Relaxed surfaces of HfMoN (P4/nmm)

Miller indices refer to the conventional cell with roughly a = 3.2 Å, c = 7.8 Å. A slab's termination, or an adsorbate's site, needn't be the most stable one. Unless it was free, the lattice is the bulk crystal's, which may come from another functional.

A (001) slab (2 Hf, 2 Mo and 2 N atoms), relaxed in RPBE:
6
Lattice="3.2148 0 0 0 3.2148 0 0 0 20.7834" pbc="T T F"
N 0.804 0.804 7.463
Hf 2.411 2.411 7.772
Mo 0.804 0.804 9.721
Mo 2.411 2.411 11.062
Hf 0.804 0.804 13.011
N 2.411 2.411 13.32

A (001) slab with CO added as an adsorbate (1 C, 8 Hf, 8 Mo, 8 N and 1 O atoms), relaxed in RPBE with the first 12 atoms held:
26
Lattice="6.4296 0 0 0 6.4296 0 0 0 20.7834" pbc="T T F"
N 0.804 0.804 6.213
N 4.019 0.804 6.213
N 0.804 4.019 6.213
N 4.019 4.019 6.213
Hf 2.411 2.411 6.522
Hf 5.626 2.411 6.522
Hf 2.411 5.626 6.522
Hf 5.626 5.626 6.522
Mo 0.804 0.804 8.471
Mo 4.019 0.804 8.471
Mo 0.804 4.019 8.471
Mo 4.019 4.019 8.471
Mo 2.405 2.405 9.809
Mo 5.632 2.405 9.809
Mo 2.405 5.632 9.809
Mo 5.632 5.631 9.809
Hf 4.019 0.803 11.747
Hf 0.804 4.017 11.748
Hf 4.019 4.018 11.758
Hf 0.804 0.803 11.853
N 2.43 2.428 12.046
N 5.609 2.428 12.047
N 2.43 5.607 12.046
N 5.609 5.607 12.046
C 0.821 0.786 14.164
O 0.838 0.768 15.317

A (001) slab with CO added as an adsorbate (1 C, 8 Hf, 8 Mo, 8 N and 1 O atoms), relaxed in RPBE with the first 12 atoms held:
26
Lattice="6.4296 0 0 0 6.4296 0 0 0 20.7834" pbc="T T F"
N 0.804 0.804 6.213
N 4.019 0.804 6.213
N 0.804 4.019 6.213
N 4.019 4.019 6.213
Hf 2.411 2.411 6.522
Hf 5.626 2.411 6.522
Hf 2.411 5.626 6.522
Hf 5.626 5.626 6.522
Mo 0.804 0.804 8.471
Mo 4.019 0.804 8.471
Mo 0.804 4.019 8.471
Mo 4.019 4.019 8.471
Mo 2.411 2.411 9.812
Mo 5.626 2.411 9.813
Mo 2.411 5.626 9.811
Mo 5.626 5.626 9.811
Hf 0.804 0.804 11.758
Hf 4.018 0.804 11.758
Hf 0.804 4.019 11.756
Hf 4.019 4.019 11.756
N 2.411 2.411 12.071
N 5.626 2.412 12.07
N 2.411 5.625 12.066
N 5.626 5.627 12.068
C 2.411 1.505 16.254
O 2.411 2.478 16.85
